Relaxed structures from a DFT study of these cases:
- O in place of one Si atom in the top plane of the Si-terminated CoSi2(111) surface
- O in place of one Si atom 1.5 Å below the Si-terminated CoSi2(111) surface
- O in place of one Si atom 4.5 Å below the Si-terminated CoSi2(111) surface
- O in place of one Si atom 6.1 Å below the Si-terminated CoSi2(111) surface

They can include metastable forms, forms that only their symmetry keeps from distorting, and reference structures, such as a clean host or a free molecule. Many lattices were held, and may come from another functional. Learned potentials proposed many of the starting structures, and made any amorphous part.

A slab (16 Co, 1 O and 31 Si atoms), relaxed in rev-vdW-DF2 with the first 12 atoms held:
48
Lattice="7.5604 0 0 -3.7802 6.5475 0 0 0 24.3" pbc="T T F"
Si 0 2.183 5.5
Si 3.78 2.183 5.5
Si -1.89 5.456 5.5
Si 1.89 5.456 5.5
Co 1.89 1.091 6.272
Co 5.67 1.091 6.272
Co 0 4.365 6.272
Co 3.78 4.365 6.272
Si 0 0 7.043
Si 3.78 0 7.043
Si -1.89 3.274 7.043
Si 1.89 3.274 7.043
Si 1.89 1.086 8.557
Si 5.67 1.091 8.563
Si -0.005 4.367 8.557
Si 3.784 4.367 8.561
Co -1.89 3.279 9.375
Co 1.886 3.271 9.359
Co -3.776 6.545 9.375
Co -0.008 6.543 9.356
Si -0.002 2.181 10.13
Si 3.781 2.174 10.112
Si 1.884 5.461 10.112
Si -1.886 5.458 10.167
Si 0.024 0 11.683
Si 3.79 0.005 11.661
Si -1.877 3.293 11.683
Si 1.89 3.273 11.664
Co 3.773 2.193 12.419
Co 1.896 5.444 12.419
Co 0.01 2.188 12.455
Co -1.873 5.466 12.523
Si 1.891 1.113 13.216
Si 5.674 1.093 13.17
Si 0.02 4.354 13.216
Si 3.76 4.353 13.224
Si 3.843 2.22 14.721
Si 1.954 5.491 14.72
Si 0.079 2.227 14.775
Si -1.92 5.438 14.778
Co 5.758 1.141 15.434
Co 1.968 1.125 15.532
Co 0.069 4.415 15.531
Co 3.824 4.39 15.574
O -0.774 6.1 15.893
Si 1.895 3.276 16.144
Si -0.011 0.041 16.174
Si -1.859 3.242 16.174

A slab (16 Co, 1 O and 31 Si atoms), relaxed in rev-vdW-DF2 with the first 12 atoms held:
48
Lattice="7.5604 0 0 -3.7802 6.5475 0 0 0 24.3" pbc="T T F"
Si 0 2.183 5.5
Si 3.78 2.183 5.5
Si -1.89 5.456 5.5
Si 1.89 5.456 5.5
Co 1.89 1.091 6.272
Co 5.67 1.091 6.272
Co 0 4.365 6.272
Co 3.78 4.365 6.272
Si 0 0 7.043
Si 3.78 0 7.043
Si -1.89 3.274 7.043
Si 1.89 3.274 7.043
Si -0.003 4.379 8.538
Si 3.784 4.379 8.538
Si 1.89 1.084 8.562
Si 5.67 1.086 8.56
Co -1.89 3.312 9.36
Co 1.89 3.31 9.369
Co 0 6.523 9.403
Co 3.781 6.523 9.403
Si -0.005 2.187 10.054
Si 3.785 2.187 10.055
Si -1.89 5.471 10.231
Si 1.89 5.465 10.221
Si -1.89 3.356 11.661
Si 1.89 3.351 11.683
Si 0.003 6.498 11.704
Si 3.778 6.498 11.704
Co 0.002 2.219 12.319
Co 3.778 2.219 12.32
Co 1.89 5.431 12.688
Co -1.89 5.466 12.656
Si 1.89 1.142 13.02
Si 5.67 1.147 12.957
Si -0.057 4.282 13.334
Si 3.837 4.282 13.334
Si -0.002 1.912 14.595
Si 3.783 1.912 14.596
Si 1.89 4.888 14.935
Co 5.67 0.576 15.127
Co 1.89 0.768 15.231
Co -0.058 3.942 15.676
Co 3.838 3.942 15.676
Si -0.094 6.193 15.738
Si 3.874 6.193 15.738
Si 5.672 2.395 16.209
Si 1.89 2.787 16.198
O -1.892 3.925 16.754

A slab (16 Co, 1 O and 31 Si atoms), relaxed in rev-vdW-DF2 with the first 12 atoms held:
48
Lattice="7.5604 0 0 -3.7802 6.5475 0 0 0 24.3" pbc="T T F"
Si 0 2.183 5.5
Si 3.78 2.183 5.5
Si -1.89 5.456 5.5
Si 1.89 5.456 5.5
Co 1.89 1.091 6.272
Co 5.67 1.091 6.272
Co 0 4.365 6.272
Co 3.78 4.365 6.272
Si 0 0 7.043
Si 3.78 0 7.043
Si -1.89 3.274 7.043
Si 1.89 3.274 7.043
Si 3.786 4.366 8.55
Si 1.897 1.083 8.555
Si 5.671 1.088 8.565
Si -0.005 4.372 8.555
Co 1.893 3.278 9.348
Co -1.893 3.299 9.381
Co -3.757 6.527 9.375
Co -0.012 6.538 9.391
Si -0.001 2.178 10.057
Si 3.783 2.185 10.107
Si 1.894 5.459 10.106
Si -1.886 5.459 10.229
Si -1.911 3.308 11.69
Si 1.901 3.275 11.661
Si -3.754 6.525 11.682
Si -0.005 6.54 11.698
Co 0 2.186 12.331
Co 3.77 2.198 12.415
Co 1.92 5.434 12.42
Co -1.892 5.46 12.616
Si 5.668 1.092 13.098
Si 1.873 1.114 13.172
Si 0.017 4.354 13.157
Si 3.787 4.358 13.32
Si -0.057 2.19 14.597
Si 3.716 2.206 14.719
Si 1.853 5.427 14.714
Co 1.796 1.083 15.441
Co 5.621 1.065 15.376
Co -0.098 4.373 15.423
Co 3.655 4.287 15.682
Si -0.067 6.547 16.003
Si 1.707 3.209 16.114
Si 5.675 3.191 16.055
Si -0.117 0.21 16.35
O 3.825 5.408 17.228

A slab (16 Co, 1 O and 31 Si atoms), relaxed in rev-vdW-DF2 with the first 12 atoms held:
48
Lattice="7.5604 0 0 -3.7802 6.5475 0 0 0 24.3" pbc="T T F"
Si 0 2.183 5.5
Si 3.78 2.183 5.5
Si -1.89 5.456 5.5
Si 1.89 5.456 5.5
Co 1.89 1.091 6.272
Co 5.67 1.091 6.272
Co 0 4.365 6.272
Co 3.78 4.365 6.272
Si 0 0 7.043
Si 3.78 0 7.043
Si -1.89 3.274 7.043
Si 1.89 3.274 7.043
Si -0.004 4.369 8.549
Si 1.886 1.084 8.554
Si 5.672 1.094 8.565
Si 3.785 4.375 8.555
Co 1.885 3.274 9.349
Co -1.884 3.303 9.376
Co -3.765 6.543 9.391
Co -0.021 6.532 9.381
Si -0.004 2.185 10.11
Si 3.785 2.184 10.057
Si 1.887 5.457 10.104
Si -1.895 5.457 10.23
Si 0.012 0.002 11.698
Si -1.88 3.305 11.681
Si 1.884 3.282 11.661
Si -0.02 6.512 11.69
Co 3.778 2.178 12.332
Co 0.008 2.22 12.427
Co 1.882 5.441 12.411
Co -1.891 5.452 12.616
Si 5.672 1.088 13.097
Si 1.895 1.109 13.164
Si 3.768 4.338 13.162
Si 0.006 4.379 13.324
Si 3.812 2.139 14.599
Si 0.058 2.181 14.72
Si 1.91 5.405 14.715
Co 1.947 1.018 15.433
Co 5.731 1.077 15.374
Co 3.85 4.306 15.427
Co 0.143 4.314 15.688
Si -3.737 6.504 16
Si 3.87 0.063 16.067
Si 2.055 3.169 16.113
Si 5.566 3.091 16.328
O -0.922 3.899 17.23

A slab (16 Co, 1 O and 31 Si atoms), relaxed in rev-vdW-DF2 with the first 12 atoms held:
48
Lattice="7.5604 0 0 -3.7802 6.5475 0 0 0 24.3" pbc="T T F"
Si 0 2.183 5.5
Si 3.78 2.183 5.5
Si -1.89 5.456 5.5
Si 1.89 5.456 5.5
Co 1.89 1.091 6.272
Co 5.67 1.091 6.272
Co 0 4.365 6.272
Co 3.78 4.365 6.272
Si 0 0 7.043
Si 3.78 0 7.043
Si -1.89 3.274 7.043
Si 1.89 3.274 7.043
Si 1.89 1.081 8.557
Si 5.671 1.091 8.569
Si -0.008 4.37 8.557
Si 3.79 4.371 8.557
Co 1.891 3.274 9.344
Co -1.89 3.29 9.378
Co -3.766 6.539 9.38
Co -0.014 6.54 9.378
Si 0.002 2.184 10.096
Si 3.779 2.183 10.096
Si 1.89 5.454 10.096
Si -1.889 5.456 10.229
Si -1.89 3.296 11.686
Si 1.892 3.274 11.655
Si -3.757 6.534 11.688
Si -0.017 6.537 11.685
Co 0.003 2.184 12.398
Co 3.777 2.185 12.399
Co 1.891 5.454 12.4
Co -1.884 5.455 12.584
Si 1.889 1.124 13.188
Si 5.671 1.091 13.157
Si 0.033 4.345 13.187
Si 3.756 4.352 13.198
Si 0.002 2.176 14.713
Si 3.782 2.181 14.71
Si 1.896 5.455 14.712
O -1.818 5.454 14.751
Co 1.894 1.051 15.475
Co 5.67 1.089 15.45
Co -0.021 4.375 15.472
Co 3.808 4.375 15.488
Si 1.891 3.266 16.099
Si 3.813 0.012 16.189
Si 7.531 0.016 16.181
Si 5.675 3.237 16.184

A slab (16 Co, 1 O and 31 Si atoms), relaxed in rev-vdW-DF2 with the first 12 atoms held:
48
Lattice="7.5604 0 0 -3.7802 6.5475 0 0 0 24.3" pbc="T T F"
Si 0 2.183 5.5
Si 3.78 2.183 5.5
Si -1.89 5.456 5.5
Si 1.89 5.456 5.5
Co 1.89 1.091 6.272
Co 5.67 1.091 6.272
Co 0 4.365 6.272
Co 3.78 4.365 6.272
Si 0 0 7.043
Si 3.78 0 7.043
Si -1.89 3.274 7.043
Si 1.89 3.274 7.043
Si 1.895 1.089 8.543
Si 3.784 4.362 8.543
Si 5.672 1.09 8.552
Si 0.047 4.338 8.557
Co 7.498 0.036 9.361
Co -1.892 3.285 9.376
Co 1.928 3.252 9.378
Co -0.012 6.543 9.376
Si 3.808 2.167 10.137
Si -1.797 5.402 10.097
Si 1.862 5.439 10.15
Si 0.002 2.214 10.15
O -2.982 6.08 11.07
Si -1.822 3.225 11.71
Si 1.946 3.242 11.698
Si 0.075 6.514 11.711
Co 3.84 2.149 12.452
Co 0.065 2.186 12.493
Co 1.919 5.399 12.493
Co -1.837 5.426 12.559
Si 5.763 1.038 13.266
Si 1.949 1.078 13.322
Si 0.04 4.341 13.265
Si 3.821 4.322 13.322
Si 0.092 2.113 14.806
Si 3.877 2.127 14.784
Si -1.793 5.401 14.818
Si 1.996 5.412 14.807
Co 1.993 1.036 15.623
Co 5.762 1.039 15.587
Co 0.11 4.302 15.559
Co 3.88 4.304 15.623
Si -1.783 3.224 16.273
Si 1.986 3.219 16.274
Si -3.692 6.497 16.314
Si 0.097 6.48 16.273

A slab (16 Co, 1 O and 31 Si atoms), relaxed in rev-vdW-DF2 with the first 12 atoms held:
48
Lattice="7.5604 0 0 -3.7802 6.5475 0 0 0 24.3" pbc="T T F"
Si 0 2.183 5.5
Si 3.78 2.183 5.5
Si -1.89 5.456 5.5
Si 1.89 5.456 5.5
Co 1.89 1.091 6.272
Co 5.67 1.091 6.272
Co 0 4.365 6.272
Co 3.78 4.365 6.272
Si 0 0 7.043
Si 3.78 0 7.043
Si -1.89 3.274 7.043
Si 1.89 3.274 7.043
Si 1.907 1.085 8.522
Si 5.654 1.085 8.522
Si 0 4.387 8.544
Si 3.78 4.364 8.548
Co 0 0.014 9.309
Co -1.885 3.287 9.453
Co 1.885 3.287 9.453
Co 0 6.547 9.471
Si 0 2.12 9.927
Si 3.78 2.177 9.949
Si -1.977 5.489 10.018
Si 1.977 5.489 10.018
Si 1.856 2.272 11.564
Si 5.705 2.272 11.564
Si 0 5.559 11.578
Co 0 1.132 12.053
Co 3.78 1.207 12.071
Co -1.837 4.457 12.082
Co 1.837 4.457 12.082
O 3.78 4.602 12.162
Si 1.872 0.071 12.974
Si 5.688 0.071 12.974
Si 0 3.347 12.957
Si 3.78 3.228 13.093
Si 0 1.098 14.432
Si 3.78 1.077 14.506
Si -1.864 4.387 14.51
Si 1.863 4.387 14.511
Co 0 3.274 15.227
Co 1.889 0.015 15.257
Co 5.671 0.015 15.257
Co 3.78 3.29 15.263
Si 1.881 2.197 15.944
Si 5.679 2.197 15.944
Si 0 5.464 15.966
Si 3.78 5.486 15.958

A slab (16 Co, 1 O and 31 Si atoms), relaxed in rev-vdW-DF2 with the first 12 atoms held:
48
Lattice="7.5604 0 0 -3.7802 6.5475 0 0 0 24.3" pbc="T T F"
Si 0 2.183 5.5
Si 3.78 2.183 5.5
Si -1.89 5.456 5.5
Si 1.89 5.456 5.5
Co 1.89 1.091 6.272
Co 5.67 1.091 6.272
Co 0 4.365 6.272
Co 3.78 4.365 6.272
Si 0 0 7.043
Si 3.78 0 7.043
Si -1.89 3.274 7.043
Si 1.89 3.274 7.043
Si -0.021 4.419 8.546
Si 3.802 4.419 8.546
Si 5.671 1.091 8.579
Si 1.89 1.156 8.573
Co 1.891 3.319 9.304
Co 0.041 0.061 9.36
Co 3.74 0.06 9.36
Co -1.89 3.308 9.405
Si -0.008 2.207 10.147
Si 3.79 2.206 10.147
Si -1.89 5.499 10.157
O 1.893 4.632 10.79
Si 0.035 0.119 11.704
Si 3.747 0.119 11.704
Si -1.888 3.343 11.721
Si 1.892 3.268 11.765
Co 0.011 2.293 12.483
Co 3.773 2.293 12.483
Co -1.889 5.509 12.481
Co 1.891 5.643 12.483
Si 1.891 1.133 13.293
Si 5.672 1.201 13.312
Si 0.001 4.463 13.312
Si 3.781 4.462 13.312
Si 0.001 2.286 14.812
Si 3.783 2.285 14.812
Si -1.889 5.545 14.819
Si 1.892 5.585 14.778
Co 1.891 1.186 15.578
Co 5.672 1.206 15.617
Co 0.011 4.47 15.594
Co 3.773 4.47 15.594
Si -0.002 0.1 16.287
Si 3.785 0.1 16.288
Si -1.888 3.386 16.291
Si 1.892 3.369 16.287

A slab (16 Co, 1 O and 31 Si atoms), relaxed in rev-vdW-DF2 with the first 12 atoms held:
48
Lattice="7.5604 0 0 -3.7802 6.5475 0 0 0 24.3" pbc="T T F"
Si 0 2.183 5.5
Si 3.78 2.183 5.5
Si -1.89 5.456 5.5
Si 1.89 5.456 5.5
Co 1.89 1.091 6.272
Co 5.67 1.091 6.272
Co 0 4.365 6.272
Co 3.78 4.365 6.272
Si 0 0 7.043
Si 3.78 0 7.043
Si -1.89 3.274 7.043
Si 1.89 3.274 7.043
Si 5.731 1.101 8.544
Si -0.045 4.339 8.45
Si 3.819 4.413 8.544
Si 1.941 1.121 8.551
Co 3.82 0.086 9.449
Co 1.985 3.265 9.449
O 1.143 5.025 9.386
Co 0.029 0.016 9.451
Co -1.801 3.325 9.459
Si 3.859 2.228 9.949
Si 0.083 2.188 9.96
Si -1.844 5.525 9.96
Si 4.788 0.481 11.515
Si 2.811 3.905 11.515
Si 0.868 0.501 11.594
Si -0.961 3.81 11.577
Co 0.948 2.72 12.062
Co 4.718 2.724 12.054
Co -0.95 6.008 12.062
Co 2.833 6.001 12.248
Si 2.842 1.641 12.961
Si 6.59 1.64 13.009
Si 0.93 4.902 12.971
Si 4.715 4.887 13.009
Si 0.938 2.721 14.461
Si 4.706 2.717 14.478
Si -0.955 5.999 14.461
Si 2.82 5.993 14.538
Co 2.818 1.627 15.232
Co 0.919 4.896 15.247
Co 6.6 1.642 15.266
Co 4.722 4.895 15.266
Si 0.934 0.539 15.947
Si 4.703 0.535 15.951
Si -0.957 3.813 15.956
Si 2.815 3.805 15.951
